Relaxed surfaces of TiAl3 (I4/mmm)

Miller indices refer to the conventional cell with roughly a = 3.8 Å, c = 33.6 Å. A slab's termination, or an adsorbate's site, needn't be the most stable one. Unless it was free, the lattice is the bulk crystal's, which may come from another functional.

A (118) slab (60 Al and 20 Ti atoms), relaxed in r2SCAN:
80
Lattice="5.4493 0 0 2.7247 20.0283 0 0 0 23.998" pbc="T T F"
Al 4.087 19.322 7.139
Al 6.811 19.322 7.139
Al 2.725 1.832 7.221
Al 2.725 16.832 7.233
Al 2.725 6.886 7.336
Ti 5.449 1.676 7.404
Al 1.324 4.25 7.405
Al 4.126 4.25 7.405
Al 2.725 11.907 7.378
Ti 5.449 6.727 7.512
Al 1.318 9.311 7.469
Al 4.132 9.311 7.469
Al 4.123 14.368 7.514
Al 6.775 14.368 7.514
Ti 5.449 11.779 7.584
Ti 5.449 16.898 7.561
Ti 2.725 0.188 9.59
Al 5.449 0.24 9.617
Al 1.363 2.729 9.64
Al 4.086 2.729 9.64
Al 4.074 17.83 9.614
Al 6.824 17.83 9.614
Al 5.449 5.239 9.725
Ti 2.725 5.277 9.669
Al 1.358 7.791 9.721
Al 4.091 7.791 9.721
Ti 2.725 10.341 9.741
Al 5.449 10.286 9.792
Al 4.088 12.835 9.785
Al 6.81 12.835 9.785
Al 5.449 15.31 9.762
Ti 2.725 15.411 9.824
Ti 2.725 18.697 11.832
Al 1.359 1.252 11.921
Al 4.091 1.252 11.921
Al 2.725 3.787 11.965
Ti 5.449 3.774 11.956
Al 1.361 6.308 11.999
Al 4.089 6.308 11.999
Al 2.725 8.828 12.033
Ti 5.449 8.841 12.042
Al 2.725 13.815 12.046
Al 4.087 16.322 11.999
Al 6.812 16.322 11.999
Al 5.449 18.828 11.952
Al 4.091 11.363 12.077
Al 6.808 11.363 12.077
Ti 5.449 13.946 12.166
Al 5.449 2.329 14.206
Ti 5.449 17.232 14.174
Al 2.725 17.333 14.236
Al 4.086 19.808 14.213
Al 6.813 19.808 14.213
Ti 2.725 2.274 14.257
Al 1.358 4.824 14.277
Al 4.091 4.824 14.277
Ti 2.725 7.338 14.329
Al 5.449 7.376 14.273
Al 1.363 9.886 14.358
Al 4.086 9.886 14.358
Ti 2.725 12.427 14.408
Al 5.449 12.375 14.381
Al 4.1 14.814 14.384
Al 6.799 14.814 14.384
Ti 5.449 0.836 16.414
Ti 2.725 15.746 16.437
Al 1.318 3.305 16.529
Al 4.132 3.305 16.529
Ti 5.449 5.888 16.486
Al 4.051 18.275 16.484
Al 6.848 18.275 16.484
Al 2.725 0.708 16.62
Al 1.324 8.365 16.593
Al 4.126 8.365 16.593
Ti 5.449 10.939 16.594
Al 2.725 5.729 16.662
Al 2.725 10.783 16.777
Al 5.449 15.811 16.765
Al 4.087 13.322 16.859
Al 6.812 13.322 16.859

A (001) slab (12 Al and 4 Ti atoms), relaxed in r2SCAN with the first 7 atoms held:
16
Lattice="3.8533 0 0 0 3.8533 0 0 0 29.4422" pbc="T T F"
Al 0 0 11.538
Al 1.927 0 13.599
Al 0 1.927 13.599
Ti 0 0 15.709
Al 1.927 1.927 15.739
Al 1.927 0 17.845
Al 0 1.927 17.845
Al 0 0 7.31
Ti 1.927 1.927 7.576
Al 1.927 0 9.439
Al 0 1.927 9.439
Ti 1.927 1.927 11.398
Al 0 0 19.892
Ti 1.927 1.927 19.995
Al 1.927 0 21.977
Al 0 1.927 21.977

A (116) slab (60 Al and 20 Ti atoms), relaxed in r2SCAN with the first 29 atoms held:
80
Lattice="5.4493 0 0 0 18.686 0 0 0 26.66" pbc="T T F"
Al 2.725 9.652 11.334
Ti 0 9.773 11.393
Al 1.362 7.203 11.658
Al 4.087 7.203 11.658
Al 2.725 4.682 11.947
Ti 0 4.709 11.96
Al 1.362 2.192 12.25
Al 4.087 2.192 12.25
Ti 0 18.361 12.541
Al 2.725 18.387 12.554
Al 1.362 15.867 12.843
Al 4.087 15.867 12.843
Ti 0 13.296 13.107
Al 2.725 13.418 13.166
Al 1.362 10.939 13.475
Al 4.087 10.939 13.475
Al 0 8.46 13.785
Ti 2.725 8.582 13.844
Al 1.362 6.011 14.108
Al 4.087 6.011 14.108
Al 0 3.49 14.397
Ti 2.725 3.517 14.41
Al 1.362 1 14.7
Al 4.087 1 14.7
Al 0 17.196 15.004
Ti 2.725 17.169 14.991
Al 1.362 14.675 15.293
Al 4.087 14.675 15.293
Ti 2.725 12.104 15.557
Al 1.357 4.428 7.449
Al 4.092 4.428 7.449
Al 2.725 2.03 7.582
Ti 0 2.002 7.777
Al 1.326 18.223 7.973
Al 4.124 18.223 7.973
Al 2.725 15.83 8.09
Al 1.364 13.326 8.307
Al 4.085 13.326 8.307
Ti 0 15.703 8.302
Al 0 10.892 8.69
Ti 2.725 10.993 9.017
Al 1.391 8.478 9.219
Al 4.059 8.478 9.219
Al 0 6.047 9.296
Ti 2.725 5.865 9.456
Al 1.353 3.344 9.838
Al 4.096 3.344 9.838
Al 0 0.826 10.146
Ti 2.725 0.824 10.117
Al 1.365 17.019 10.392
Al 4.084 17.019 10.392
Ti 2.725 14.506 10.646
Al 0 14.574 10.692
Al 1.349 12.156 10.963
Al 4.1 12.156 10.963
Al 0 12.209 15.596
Al 1.375 9.722 15.989
Al 4.075 9.722 15.989
Al 2.725 7.304 16.257
Ti 0 7.374 16.302
Al 1.363 4.854 16.553
Al 4.087 4.854 16.553
Al 2.725 2.304 16.791
Ti 0 2.369 16.806
Al 1.364 18.465 17.239
Al 4.085 18.465 17.239
Ti 0 15.991 17.395
Al 2.725 15.867 17.533
Al 1.327 13.414 17.721
Al 4.122 13.414 17.721
Ti 0 10.894 17.936
Al 2.725 10.994 18.263
Ti 2.725 6.173 18.644
Al 1.36 8.553 18.641
Al 4.089 8.553 18.641
Al 1.401 3.65 18.946
Al 4.048 3.65 18.946
Al 0 6.058 18.862
Ti 2.725 1.21 19.198
Al 0 1.228 19.357

A (114) slab (48 Al and 16 Ti atoms), relaxed in r2SCAN:
64
Lattice="5.4493 0 0 2.7247 17.6649 0 0 0 25.0954" pbc="T T F"
Al 1.363 4.255 7.458
Al 4.086 4.255 7.458
Al 2.725 1.912 7.854
Al 5.449 10.746 7.974
Ti 5.449 1.893 8.06
Ti 2.725 10.837 8.143
Al 4.088 17.192 8.4
Al 6.811 17.192 8.4
Al 1.402 8.459 8.706
Al 4.047 8.459 8.706
Al 5.449 6.074 9.093
Al 2.725 14.829 9.122
Ti 2.725 5.937 9.266
Ti 5.449 14.993 9.397
Al 4.089 12.498 9.898
Al 6.81 12.498 9.898
Al 1.359 3.476 9.975
Al 4.09 3.476 9.975
Ti 2.725 0.988 10.589
Al 5.449 1.087 10.573
Al 2.725 10.022 10.678
Ti 5.449 10.009 10.693
Al 1.356 7.568 11.245
Al 4.093 7.568 11.245
Al 4.078 16.402 11.188
Al 6.821 16.402 11.188
Al 2.725 5.134 11.862
Ti 5.449 5.129 11.852
Al 5.449 14.004 11.888
Ti 2.725 14.164 12.004
Al 4.088 11.658 12.543
Al 6.811 11.658 12.543
Al 1.363 2.645 12.552
Al 4.086 2.645 12.552
Ti 5.449 0.139 13.091
Al 2.725 0.299 13.208
Ti 2.725 9.174 13.243
Al 5.449 9.169 13.233
Al 1.369 6.735 13.851
Al 4.081 6.735 13.851
Al 4.078 15.566 13.907
Al 6.821 15.566 13.907
Ti 2.725 4.293 14.403
Al 5.449 4.281 14.417
Al 2.725 13.216 14.522
Ti 5.449 13.315 14.506
Al 4.084 10.827 15.121
Al 6.815 10.827 15.121
Al 1.364 1.805 15.197
Al 4.085 1.805 15.197
Ti 5.449 16.974 15.698
Ti 5.449 8.366 15.829
Al 2.725 8.229 16.002
Al 2.725 17.139 15.974
Al 1.323 5.844 16.39
Al 4.127 5.844 16.39
Al 4.088 14.776 16.696
Al 6.811 14.776 16.696
Ti 5.449 3.466 16.952
Ti 2.725 12.409 17.036
Al 2.725 3.557 17.121
Al 5.449 12.391 17.241
Al 4.088 10.048 17.638
Al 6.811 10.048 17.638
